Relaxed structures: Al3Au on amorphous SiO2

The learned potential PET-MAD made the oxide and the electrode by melting and quenching. DFT then relaxed the atoms toward forces of 0.1 eV/Å.

A periodic stack of oxide and electrode (Al55Au18O68Si34), relaxed in r2SCAN:
175
Lattice="10.5 0 0 0 10.5 0 0 0 26.4944" pbc="T T T"
O 5.042 10.266 0.009
O 1.71 3.472 0.081
Si 5.295 1.359 0.165
Si 2.149 7.576 0.254
O 6.417 7.99 0.286
O 1.67 6.03 0.411
O 3.879 2.056 0.451
Si 4.947 8.717 0.467
O 8.91 9.102 0.49
O 8.21 3.447 0.695
Si 2.675 2.834 1.185
Si 7.798 8.154 1.157
O 6.371 1.634 1.333
O 1.754 8.569 1.477
O 8.565 6.776 1.622
Si 7.722 2.358 1.861
O 1.693 1.854 2.006
O 4.614 8.845 2.034
O 8.826 1.206 2.23
O 3.319 3.909 2.223
O 7.281 8.838 2.518
Si 1.507 9.138 2.999
O 10.434 9.642 3.003
Si 5.778 8.994 3.106
Si 8.864 6.406 3.169
O 7.334 3.044 3.288
Si 9.497 0.399 3.499
Si 1.657 1.488 3.584
O 10.033 5.306 3.641
O 2.284 10.466 3.582
Si 3.458 3.886 3.845
O 5.779 10.44 3.794
O 7.481 5.978 3.905
O 2.11 7.918 3.9
O 0.124 1.416 4.148
O 5.494 7.794 4.114
O 9.56 7.534 4.183
O 4.939 3.458 4.296
O 2.462 2.676 4.361
O 3.163 5.397 4.378
O 8.337 10.495 4.591
Si 6.453 3.053 4.666
Si 10.228 6.266 5.023
Si 2.64 6.821 4.976
Si 6.766 0.107 5.083
O 6.515 1.649 5.497
Si 7.482 5.693 5.523
O 7.032 4.159 5.699
O 1.191 6.404 5.674
Si 5.444 7.874 5.717
O 3.828 7.488 5.937
O 9.031 5.852 6.071
O 6.169 9.364 6.059
O 6.44 6.706 6.266
Al 0.166 2.048 7.289
Al 2.539 2.365 8.268
Al 0.583 4.455 8.291
Au 8.987 0.619 8.535
Al 4.877 3.876 8.617
Al 8.675 3.262 8.809
Al 2.413 8.792 8.756
Au 6.486 1.95 8.88
Au 0.805 6.863 8.926
Al 9.473 8.668 8.889
Al 4.334 0.594 9.015
Al 3.216 5.932 9.029
Al 6.863 9.853 9.019
Al 0.905 0.348 9.328
Al 8.894 5.886 9.414
Au 4.765 8.517 9.592
Al 5.622 6.008 10.159
Au 0.842 2.792 10.298
Au 7.523 7.756 10.416
Al 3.326 3.521 10.742
Al 8.731 1.436 11.023
Al 0.938 5.303 11.031
Al 6.395 3.46 11.064
Al 0.752 8.366 11.085
Al 2.988 10.131 11.164
Au 8.904 4.072 11.369
Au 4.744 1.47 11.505
Al 3.417 7.43 11.607
Au 0.535 0.329 12.061
Al 8.788 9.438 12.128
Al 9.162 6.547 12.259
Al 6.099 7.513 12.591
Al 4.574 5.087 12.751
Al 6.747 0.475 12.861
Al 10.484 2.756 12.967
Au 2.191 4.011 13.009
Al 2.714 1.476 13.209
Au 1.296 6.781 13.172
Au 4.542 9.448 13.321
Al 1.884 9.2 13.591
Au 6.034 3.076 13.796
Al 8.21 4.314 13.804
Au 7.788 6.836 14.424
Al 3.68 7.066 14.5
Al 0.091 0.578 14.708
Au 8.436 9.734 14.755
Al 10.215 7.827 14.887
Al 4.974 1.016 15.007
Al 3.687 3.416 14.979
Al 1.114 5.075 15.127
Al 7.714 1.669 15.207
Al 5.819 5.402 15.151
Al 6.064 8.691 15.213
Au 9.836 3.081 15.487
Al 2.585 0.109 15.639
Al 9.072 5.551 16.255
Au 2.255 3.73 17.124
Al 4.629 7.264 17.239
Al 0.921 1.488 17.407
Au 0.176 7.289 17.396
Al 10.044 9.704 17.413
Al 7.424 9.978 17.411
Al 4.775 4.447 17.541
Al 6.198 1.944 17.566
Al 7.239 7.254 17.585
Al 2.259 8.786 17.579
Al 4.774 9.94 17.577
Al 3.604 1.721 17.746
Al 2.347 6.115 17.661
Al 8.809 1.77 17.845
Al 10.369 3.961 18.11
Al 7.495 4.247 18.094
Al 9.12 6.113 19.054
O 3.173 9.769 20.513
O 4.523 4.635 20.639
O 7.744 0.502 20.728
O 3.232 2.144 20.653
O 4.894 7.394 20.781
O 9.85 9.219 20.887
O 5.71 2.361 21.191
Si 4.405 8.911 21.202
O 5.492 10.136 21.24
Si 2.832 0.7 21.287
O 1.224 0.686 21.421
Si 4.303 3.173 21.354
Si 6.403 0.959 21.546
Si 4.82 5.95 21.591
Si 8.5 9.853 21.593
Si 0.271 10.034 22.005
O 7.436 8.804 22.241
O 6.12 5.477 22.517
O 3.54 6.017 22.603
O 9.429 0.14 22.726
O 3.613 0.695 22.739
O 3.876 8.635 22.715
O 3.77 3.475 22.874
O 1.081 9.113 23.044
O 6.968 1.186 23.059
Si 3.477 4.847 23.734
Si 4.021 9.917 23.685
Si 6.849 8.698 23.775
O 5.611 9.759 24.095
Si 6.189 5.7 24.172
O 6.186 7.308 24.171
Si 7.324 1.697 24.548
O 8.321 2.972 24.541
O 2.051 4.915 24.494
O 8.238 8.83 24.581
Si 1.33 9.346 24.628
O 4.772 5.087 24.724
O 2.836 9.969 24.808
O 7.425 5.215 25.136
O 0.08 10.185 25.241
O 5.899 1.983 25.283
O 1.33 7.949 25.401
O 8.111 0.671 25.524
Si 9.02 9.851 25.557
Si 8.529 4.106 25.694
O 10.062 4.716 25.681
Si 1.195 4.825 25.894
O 3.745 7.789 26.392

A periodic stack of oxide and electrode (Al55Au18O68Si34), relaxed in r2SCAN:
175
Lattice="10.5 0 0 0 10.5 0 0 0 27.4306" pbc="T T T"
O 3.455 0.202 0.154
O 1.025 5.907 0.223
O 2.508 3.745 0.675
O 5.174 8.763 0.847
Si 6.597 8.014 0.899
O 7.77 9.113 1.046
O 9.887 7.693 1.344
Si 4.13 9.883 1.348
Si 0.306 6.389 1.607
O 9.977 10.38 1.822
Si 9.127 9.011 1.925
O 1.561 1.541 1.968
O 2.895 9.039 1.981
Si 2.363 2.964 2.123
O 6.568 6.905 2.107
O 9.958 5.133 2.204
O 4.915 0.458 2.256
Si 0.181 1.048 2.701
O 1.427 6.887 2.668
O 3.774 2.682 2.847
O 4.023 6.736 2.755
O 9.825 2.441 2.874
Si 2.752 7.74 2.935
O 1.495 3.873 3.147
Si 10.373 3.944 3.257
Si 5.486 7.151 3.289
O 8.657 8.842 3.449
Si 4.58 1.429 3.508
O 5.591 8.775 3.675
O 0.476 0.364 4.149
O 5.864 1.998 4.291
O 2.776 8.352 4.421
O 3.657 0.515 4.502
O 9.906 4.35 4.74
O 8.621 6.591 4.69
O 7.325 4.152 4.866
O 5.713 6.763 4.88
Si 8.713 8.179 4.911
Si 8.574 5.095 5.341
Si 5.858 8.386 5.261
Si 3.266 9.646 5.264
Si 6.747 2.736 5.458
O 10.095 8.714 5.57
Si 0.406 10.136 5.601
O 7.371 8.69 5.746
O 8.028 1.754 5.801
O 4.63 9.107 6.082
O 1.937 9.951 6.139
O 10.149 0.553 6.665
O 5.939 2.936 6.815
O 8.572 5.296 6.912
Si 8.988 1.59 7.119
Al 5.884 2.667 8.54
Al 8.945 5.266 8.577
Al 3.828 9.167 8.583
Al 3.633 1.288 8.673
Al 3.469 6.583 9.047
Al 9.666 2.827 9.08
Au 3.445 3.99 9.225
Au 7.984 0.857 9.401
Al 1.013 5.148 9.576
Al 1.545 8.333 9.652
Al 1.523 2.319 9.775
Al 5.587 5.179 9.813
Al 8.1 8.917 9.832
Au 9.921 7.159 9.864
Al 5.662 7.881 10.02
Al 10.424 0.141 10.069
Al 5.626 0.222 10.087
Au 7.551 3.733 10.221
Al 7.75 6.365 10.829
Al 2.639 10.443 10.836
Al 3.931 2.274 11.315
Au 3.449 7.836 11.501
Au 1.291 3.886 11.807
Al 3.596 5.272 11.863
Al 6.474 2.151 12.127
Al 9.196 3.543 12.124
Al 8.506 0.297 12.185
Au 9.515 8.232 12.543
Al 0.535 1.404 12.617
Al 6.339 5.119 12.775
Al 6.915 8.049 12.788
Al 5.108 9.964 12.752
Al 0.062 5.892 12.925
Al 1.509 8.792 12.948
Au 2.913 0.702 13.336
Al 4.382 3.334 13.736
Al 3.907 7.331 13.978
Au 2.319 5.017 14.196
Au 8.488 4.715 14.278
Al 9.801 10.012 14.431
Al 7.025 0.534 14.51
Al 9.222 2.222 14.566
Al 1.892 2.54 14.874
Al 8.956 7.268 14.88
Au 6.379 6.739 14.958
Al 2.657 9.326 15.283
Al 4.464 1.148 15.405
Al 6.52 3.086 15.421
Al 0.069 4.808 15.72
Al 5.5 9.001 15.712
Al 4.528 5.239 15.8
Al 2.052 6.626 16.142
Au 0.348 8.501 16.144
Au 8.008 9.364 16.324
Au 0.137 2.31 16.775
Al 7.863 5.351 16.782
Al 8.359 1.308 17.29
Au 2.866 2.104 17.434
Au 3.833 10 17.463
Al 1.216 0.107 17.59
Al 1.666 4.368 17.921
Al 10.242 6.347 18.047
Au 6.999 3.366 18.127
Al 4.481 3.777 18.079
Al 5.475 1.296 18.224
Au 3.597 6.132 18.198
Al 7.761 7.45 18.27
Al 5.169 8.172 18.433
Al 9.522 3.775 18.501
Al 2.164 8.224 18.464
Al 9.849 9.066 18.569
Al 7.277 9.936 18.923
Al 6.007 5.651 19.074
O 10.232 3.081 20.306
O 2.186 2.072 20.88
O 5.907 5.476 21.134
O 4.644 0.842 21.157
Si 0.627 1.994 21.266
O 0.08 0.488 21.361
O 10.343 8.199 21.491
Si 3.606 2.044 21.635
O 4.309 3.488 21.7
Si 9.944 4.048 21.678
O 8.337 4.069 21.818
O 0.013 5.542 21.94
Si 7.297 5.276 22.083
O 8.151 6.635 22.056
Si 9.75 6.929 22.316
Si 10.441 9.649 22.267
Si 4.941 4.779 22.401
O 0.305 2.973 22.557
Si 4.563 0.188 22.673
O 3.855 9.238 22.823
O 3.47 1.371 23.133
O 9.043 9.687 23.113
O 1.24 9.571 23.224
O 6.326 4.744 23.302
O 3.801 5.453 23.298
O 5.94 0.295 23.507
O 9.83 7.356 23.904
Si 2.604 9.002 23.865
O 2.466 7.437 24.247
Si 8.856 8.608 24.341
O 7.389 7.929 24.446
O 10.115 1.507 24.669
Si 3.502 6.271 24.692
Si 6.05 0.41 25.137
O 4.908 6.976 25.104
O 2.963 9.806 25.202
O 7.513 0.998 25.54
Si 6.185 7.867 25.536
O 4.762 1.269 25.636
O 9.239 9.53 25.632
Si 9.107 0.675 25.706
O 5.814 9.429 25.742
O 2.854 5.31 25.843
O 2.051 1.62 25.924
Si 0.519 2.119 25.939
Si 3.308 0.627 26.063
O 0.685 3.721 26.175
Si 1.795 4.666 26.945
O 6.761 7.251 26.911
O 9.928 1.372 26.972

A periodic stack of oxide and electrode (Al55Au18O68Si34), relaxed in r2SCAN:
175
Lattice="10.5 0 0 0 10.5 0 0 0 27.7338" pbc="T T T"
Si 3.066 5.27 0.244
O 0.834 1.973 0.361
Si 1.708 9.442 0.493
O 1.503 5.429 0.694
Si 0.404 6.628 0.677
O 1.186 8.002 0.955
O 3.886 4.429 1.385
O 6.426 8.171 1.438
Si 3.978 2.798 1.495
O 9.771 6.545 1.836
O 1.662 10.438 1.77
Si 1.295 1.52 1.86
O 5.29 2.185 2.198
O 2.635 2.322 2.277
O 7.083 0.166 2.458
Si 6.902 9.046 2.706
O 0.09 1.786 2.925
Si 6.337 1.441 3.162
O 8.369 8.443 3.193
Si 9.444 7.21 3.266
O 5.593 8.907 3.681
O 7.288 2.612 3.778
O 0.426 7.443 3.991
O 8.752 6.072 4.183
O 10.421 3.96 4.431
O 5.603 0.798 4.474
Si 10.495 2.32 4.458
O 3.189 10.411 4.46
O 4.577 3.923 4.554
Si 4.747 9.912 4.652
O 2.292 5.453 4.841
O 1.37 1.85 5.127
Si 9.492 5.052 5.174
Si 1.318 6.747 5.167
O 9.142 1.879 5.312
Si 7.763 2.799 5.332
Si 3.819 5.158 5.334
O 4.531 6.573 5.526
Si 2.532 0.852 5.656
Si 4.814 2.971 5.907
O 8.297 4.247 5.888
O 2.26 7.803 5.908
O 3.801 1.776 6.125
O 0.05 6.024 6.102
O 4.677 9.137 6.071
O 6.378 2.653 6.221
Si 3.858 7.777 6.506
O 4.071 4.253 6.787
O 1.951 0.068 6.898
Al 10.362 6.613 8.049
Al 1.837 0.224 8.627
Al 3.727 4.323 8.652
Al 9.722 8.99 8.838
Al 3.89 7.236 8.863
Au 1.772 5.61 9.405
Au 3.562 1.921 9.507
Au 1.623 8.393 9.5
Al 8.065 6.871 9.662
Al 9.857 4.748 9.75
Au 5.784 5.598 9.799
Au 9.898 0.7 9.942
Au 5.946 8.452 10.005
Al 5.426 0.359 10.185
Al 5.641 3.15 10.155
Al 1.351 2.064 10.636
Al 8.008 9.614 10.842
Al 3.597 8.841 11.029
Al 10.378 7.201 11.101
Au 7.385 1.687 11.177
Al 7.686 4.566 11.235
Al 3.656 5.755 11.257
Al 1.199 4.695 11.703
Al 0.825 9.859 11.695
Au 9.775 3.049 11.808
Al 3.45 3.155 11.964
Al 6.056 6.975 12.12
Au 3.169 0.574 12.163
Al 5.513 1.521 12.934
Al 8.521 7.874 13.028
Au 8.94 0.079 13.115
Au 3.725 7.337 13.279
Al 1.149 7.728 13.491
Al 7.899 2.674 13.726
Al 5.202 4.241 13.671
Au 7.525 5.415 13.677
Al 10.069 4.863 13.824
Al 2.581 5.155 13.928
Al 4.282 9.816 14.091
Al 10.489 2.081 14.388
Al 2.894 2.09 14.479
Au 6.21 8.073 14.494
Au 1.413 10.412 14.471
Al 7.024 10.42 14.849
Al 9.832 9.088 15.04
Al 5.458 2.056 15.513
Al 0.457 6.477 15.736
Au 1.308 3.943 15.777
Al 8.147 6.997 15.806
Al 3.463 7.813 15.863
Al 6.878 4.473 16.007
Al 4.06 4.37 16.154
Al 8.559 2.385 16.366
Al 3.612 0.19 16.497
Au 5.471 6.531 16.858
Al 0.924 10.235 17.104
Au 6.834 0.783 17.411
Al 5.845 9.005 17.505
Au 1.534 7.707 17.678
Al 9.587 8.366 17.838
Al 0.256 2.643 17.912
Al 4.762 2.156 18.139
Al 8.601 4.478 18.241
Al 2.622 3.697 18.348
Al 0.571 5.419 18.345
Al 9.107 0.465 18.466
Al 3.335 6.21 18.579
Al 7.582 6.958 18.652
Al 5.669 4.781 18.762
Al 3.374 9.116 18.834
Al 2.444 1.037 18.872
Al 7.125 2.564 19.298
Al 5.329 7.44 19.803
Si 9.729 0.815 20.869
O 10.4 2.342 21.044
O 6.824 2.438 20.993
O 0.346 10.194 21.369
O 0.619 7.455 21.59
O 1.063 4.739 21.755
O 5.915 0.141 22.017
O 8.526 0.733 21.987
Si 7.029 1.353 22.13
Si 0.334 3.329 22.226
Si 0.377 8.905 22.34
Si 1.116 6.197 22.506
O 4.237 8.731 23.045
O 9.427 8.806 23.022
O 2.595 6.616 23.066
O 1.336 2.491 23.204
O 9.573 3.79 23.177
Si 5.49 9.723 23.288
O 1.608 9.013 23.421
O 6.867 1.971 23.638
Si 2.915 8.081 23.73
O 6.802 8.839 23.66
O 0.105 6.102 23.786
Si 8.334 8.904 24.176
Si 9.97 4.755 24.434
O 5.081 0.263 24.484
Si 1.231 2.547 24.814
Si 5.941 1.591 24.903
O 8.536 10.26 25.036
O 8.559 7.659 25.147
O 0.671 4.014 25.242
O 5.076 2.882 25.346
O 3.167 7.912 25.328
O 8.748 5.101 25.43
O 0.211 1.484 25.452
O 2.642 2.187 25.461
Si 8.716 6.514 26.233
O 6.726 1.183 26.259
Si 3.773 2.956 26.286
Si 7.969 0.199 26.487
O 3.277 4.464 26.586
O 5.434 8.262 26.661
Si 3.845 8.045 26.789
Si 0.104 1.025 26.987
O 10.135 6.643 27.002
O 0.722 10.032 27.093
O 7.483 6.682 27.272
O 7.681 9.358 27.322
O 9.045 1.013 27.36
Si 6.737 8.091 27.594
O 3.193 9.285 27.607
O 3.997 2.219 27.713
O 3.66 6.735 27.72

A periodic stack of oxide and electrode (Al55Au18O68Si34), relaxed in r2SCAN:
175
Lattice="10.5 0 0 0 10.5 0 0 0 26.7043" pbc="T T T"
Si 7.392 4.679 0.111
O 6.085 5.617 0.164
O 0.013 3.42 0.635
Si 4.591 6.036 0.605
O 8.717 5.405 0.686
O 8.111 9.46 0.821
O 2.597 2.832 0.99
O 7.21 3.335 0.982
O 0.745 5.886 1.239
Si 10.053 4.794 1.359
O 4.577 7.469 1.358
Si 3.501 8.678 1.405
O 4.017 4.942 1.632
O 4.984 2.49 1.947
O 2.065 8.102 1.856
Si 3.668 3.423 2.032
O 9.947 7.985 2.124
Si 9.063 9.331 2.116
O 10.069 0.092 2.21
Si 0.835 7.161 2.247
Si 6.488 2.913 2.36
O 3.962 9.805 2.449
O 9.819 4.557 2.953
O 7.362 1.756 3.086
O 0.927 2.04 3.24
O 6.366 4.161 3.414
O 8.097 9.437 3.404
O 3.081 3.447 3.537
Si 0.118 0.694 3.6
O 7.465 6.883 3.641
O 0.957 6.485 3.73
Si 4.447 9.921 3.985
Si 0.07 5.213 4.246
Si 7.175 8.407 4.204
O 5.661 8.881 4.222
O 4.842 0.957 4.276
Si 1.84 2.81 4.345
O 0.995 10.128 4.418
O 9.44 1.069 4.636
Si 7.99 1.691 4.603
Si 6.643 4.018 5.016
O 0.978 4.069 4.969
O 8.057 3.221 5.147
O 3.324 9.582 5.075
Si 7.969 6.441 5.158
O 9.444 5.807 5.254
O 2.256 1.684 5.432
Si 2.074 0.006 5.628
O 6.989 0.923 5.624
Si 5.438 1.482 5.697
O 5.479 3.119 5.675
O 7.772 7.987 5.707
O 6.849 5.433 5.755
O 4.643 0.974 6.953
Al 3.67 5.691 7.426
Al 1.747 9.854 7.973
Al 1.589 7.141 8.081
Al 9.82 8.523 8.117
Al 1.363 4.345 8.168
Al 10.008 0.703 8.628
Au 9.789 5.865 8.595
Al 4.211 8.076 8.565
Al 4.713 1.23 8.672
Al 7.463 7.482 8.772
Al 7.487 1.301 9.043
Al 3.699 3.663 9.189
Al 1.897 1.736 9.334
Au 6.062 9.623 9.357
Al 5.427 5.843 9.498
Al 9.878 3.197 9.553
Au 6.051 3.221 9.988
Al 7.933 5.075 10.065
Al 2.652 6.074 10.301
Al 8.599 9.515 10.318
Al 3.452 10.007 10.276
Al 0.356 7.458 10.438
Al 0.764 10.143 10.994
Au 1.976 3.574 11.219
Al 7.995 2.381 11.651
Al 7.024 7.676 11.674
Au 4.537 7.028 11.779
Al 0.432 5.384 12.149
Au 6.944 10.428 12.124
Al 5.84 4.751 12.166
Al 5.283 1.943 12.315
Al 2.633 1.14 12.412
Al 0.075 2.361 12.448
Al 2.248 8.23 12.371
Al 8.372 5.331 12.708
Al 9.62 7.792 12.765
Al 9.429 0.006 12.919
Al 4.671 9.537 12.937
Al 3.017 5.168 13.05
Al 7.594 2.98 14.192
Al 4.683 3.661 14.347
Au 1.246 6.682 14.279
Au 10.199 3.994 14.376
Al 4.763 6.924 14.436
Au 6.771 5.408 14.748
Al 7.253 10.374 14.692
Al 3.189 0.896 15.106
Al 10.005 1.532 15.101
Al 9.204 6.333 15.118
Al 2.661 8.63 15.115
Au 9.389 8.925 15.109
Au 5.058 9.395 15.476
Al 7.088 7.799 15.855
Al 2.758 5.421 16.08
Al 0.96 10.174 16.228
Au 7.783 1.619 16.523
Au 3.753 3.053 16.605
Al 6.318 3.624 16.637
Al 1.191 3.148 16.746
Au 0.306 5.508 16.918
Al 5.349 1.035 16.97
Al 8.969 3.84 17.298
Au 3.913 7.38 17.296
Al 1.438 7.644 17.53
Au 7.232 5.76 17.745
Al 7.933 9.883 17.748
Al 10.029 1.395 17.903
Al 4.759 5.183 17.926
Al 9.19 7.341 17.851
Au 2.142 1.087 18.025
Al 3.764 9.708 18.042
Al 6.183 8.079 18.341
Au 10.391 9.455 18.409
O 4.723 4.642 19.723
O 7.33 3.685 20.624
O 2.476 2.861 20.698
O 10.175 3.89 20.68
Si 3.547 4.116 20.841
Si 6.009 4.598 20.911
O 2.271 5.163 20.986
Si 1.225 3.873 21.223
Si 8.769 3.282 21.343
O 9.002 1.677 21.376
O 6.415 6.079 21.387
O 8.562 7.686 21.448
O 0.002 9.867 21.399
O 4.816 3.963 21.895
Si 9.604 8.701 22.168
Si 9.719 0.554 22.287
Si 7.312 7.071 22.312
O 1.058 3.588 22.799
O 8.534 3.772 22.848
O 6.465 8.311 22.91
O 8.731 9.903 22.923
O 10.478 7.829 23.213
O 0.044 1.222 23.513
O 7.904 6.223 23.549
O 2.186 5.67 23.768
Si 1.109 4.517 24.109
Si 8.565 4.839 24.054
O 4.739 10.051 24.19
O 3.083 8.036 24.277
Si 6.104 9.108 24.271
O 10.115 5.052 24.44
Si 0.198 8.206 24.788
O 0.93 9.65 24.841
Si 0.288 0.614 25.018
Si 2.537 6.687 24.961
O 7.201 9.954 25.048
Si 4.024 8.965 25.194
O 7.698 4.272 25.275
O 1.73 3.851 25.418
O 5.427 8.094 25.372
O 9.256 8.341 25.497
O 1.099 7.138 25.581
O 9.385 0.494 25.798
O 1.253 1.451 25.964
Si 8.469 9.682 25.975
O 3.554 6.105 26.054
O 3.39 9.348 26.622
Si 1.387 2.89 26.663

A periodic stack of oxide and electrode (Al55Au18O68Si34), relaxed in r2SCAN:
175
Lattice="10.5 0 0 0 10.5 0 0 0 27.3475" pbc="T T T"
O 9.492 0.582 0.086
O 7.579 2.652 0.056
O 2.033 6.312 0.198
Si 0.546 0.177 0.468
O 5.63 4.204 0.719
Si 0.597 5.889 0.779
O 1.169 1.595 1.044
Si 0.26 2.962 1.075
O 7.705 9.123 1.129
O 4.39 7.933 1.303
O 0.897 4.407 1.376
O 0.755 9.517 1.575
O 0.107 6.961 1.909
Si 5.507 4.963 2.118
O 9.593 2.831 2.21
O 6.709 6.112 2.246
O 4.01 5.564 2.295
O 6.205 0.111 2.631
Si 3.832 7.163 2.607
Si 0.854 8.25 2.59
Si 7.54 9.64 2.637
O 2.345 7.719 2.904
O 8.899 10.434 3.059
O 6.085 4.194 3.472
Si 9.508 3.523 3.669
O 8.729 4.935 3.663
Si 7.192 5.434 3.683
O 7.222 8.557 3.81
O 4.707 7.419 3.924
O 0.208 8.832 3.982
Si 5.566 0.448 4.052
O 4.285 1.423 4.124
O 0.72 0.97 4.244
Si 10.038 10.304 4.223
O 0.529 3.626 4.261
O 8.733 2.545 4.687
Si 6.038 7.842 4.758
O 6.859 6.384 4.936
O 6.696 1.135 4.976
O 5.223 9.581 4.951
Si 0.999 2.34 5.138
O 9.262 0.095 5.646
O 2.504 2.604 5.627
Si 3.831 1.728 5.678
Si 9.085 1.684 6.022
O 3.621 0.288 6.372
Si 6.439 1.514 6.517
O 0.048 2.224 6.473
O 5.084 2.406 6.535
O 5.643 7.96 6.459
Si 4.761 9.565 6.686
O 7.873 1.996 7.08
O 6.166 0.036 7.249
Al 5.436 7.049 8.142
Au 2.99 6.799 8.773
Al 3.614 9.353 8.914
Al 6.859 9.973 8.893
Au 1.608 0.459 9.019
Al 0.937 8.49 9.15
Au 1.395 3.7 9.46
Au 9.318 9.928 9.62
Au 7.406 7.686 9.694
Au 6.25 5.241 9.993
Al 10.252 1.836 10.148
Al 0.854 6.063 10.225
Al 3.111 2.059 10.287
Al 3.65 4.859 10.377
Au 5.227 0.645 10.465
Al 7.745 1.124 10.889
Au 8.37 3.595 10.857
Al 5.617 3.102 11.138
Al 5.482 8.621 11.116
Al 8.838 6.134 11.165
Al 2.864 7.664 11.209
Al 0.5 9.443 11.62
Al 3.17 10.223 11.839
Al 0.228 4.02 11.851
Al 8.227 8.922 11.87
Au 1.222 1.396 12.329
Au 4.973 6.45 12.257
Au 2.191 5.629 12.723
Al 3.01 3.213 12.859
Al 5.787 0.327 12.998
Al 7.808 3.053 13.21
Al 9.361 0.867 13.335
Au 9.999 8.024 13.53
Au 5.329 2.892 13.751
Al 2.047 8.055 13.815
Au 9.089 5.111 13.977
Al 5.605 8.161 13.997
Al 6.365 5.313 14.085
Al 3.371 0.045 14.408
Au 7.666 9.688 14.526
Al 1.052 4.3 14.648
Al 1.151 1.63 14.995
Al 7.974 7.176 15.132
Al 6.861 1.538 15.257
Al 3.059 5.974 15.421
Al 10.222 9.774 15.401
Al 9.308 2.998 15.564
Al 0.07 6.659 15.708
Au 3.771 8.44 15.781
Al 3.866 2.172 15.928
Au 5.024 4.464 16.157
Al 5.685 6.869 16.603
Al 5.209 10.393 16.677
Al 1.976 10.139 16.973
Al 7.975 9.787 17.146
Al 1.425 4.803 17.419
Al 7.693 2.236 17.603
Au 1.67 7.417 17.612
Al 10.125 0.89 17.826
Al 8.242 6.84 17.867
Al 9.431 4.253 18.201
Al 3.851 3.669 18.33
Al 10.163 8.652 18.505
Al 3.708 8.717 18.56
Al 6.448 4.736 18.725
Al 3.67 0.893 18.759
Al 1.495 2.454 18.947
Al 6.25 10.027 19.242
Al 3.118 6.091 19.299
Al 5.763 7.245 19.294
Al 5.908 2.282 19.56
Si 9.509 2.408 19.966
Al 8.975 10.423 20.097
Al 8.085 7.988 20.442
O 6.508 3.875 20.452
O 1.997 6.107 20.601
O 0.705 2.492 20.705
O 8.558 2.634 21.306
Si 7.557 3.826 21.738
O 1.952 0.532 22.03
O 8.493 5.082 22.033
Si 1.801 6.59 22.097
O 8.506 7.594 22.083
O 2.185 8.193 22.2
Si 1.091 1.927 22.253
Si 9.454 0.033 22.546
O 0.293 6.312 22.626
Si 9.184 6.336 22.824
Si 1.683 9.603 22.84
O 2.839 5.631 22.944
O 10.224 1.462 22.959
O 6.664 3.485 23.017
O 1.741 3.154 23.089
O 0.081 9.444 23.073
O 8.078 10.409 23.426
O 4.156 3.382 23.78
Si 2.772 4.235 23.767
Si 5.67 2.958 24.171
O 2.474 9.853 24.226
O 6.01 1.365 24.337
O 8.905 6.146 24.421
Si 7.429 0.638 24.707
O 8.517 1.75 25.193
O 2.348 4.815 25.257
O 1.862 7.584 25.341
O 5.949 3.675 25.566
Si 2.277 9.151 25.657
Si 2.557 6.248 26.012
Si 8.794 6.268 26.033
O 7.271 10.149 25.976
O 4.13 6.561 26.238
O 8.6 7.844 26.367
O 3.67 9.141 26.476
O 1.216 10.066 26.474
O 7.647 5.284 26.628
Si 8.894 1.957 26.743
O 6.095 8.033 26.706
O 10.128 5.844 26.843
O 10.093 3.025 26.94
Si 6.745 3.97 26.919
Si 7.455 8.836 26.905
Si 4.559 7.911 27.047
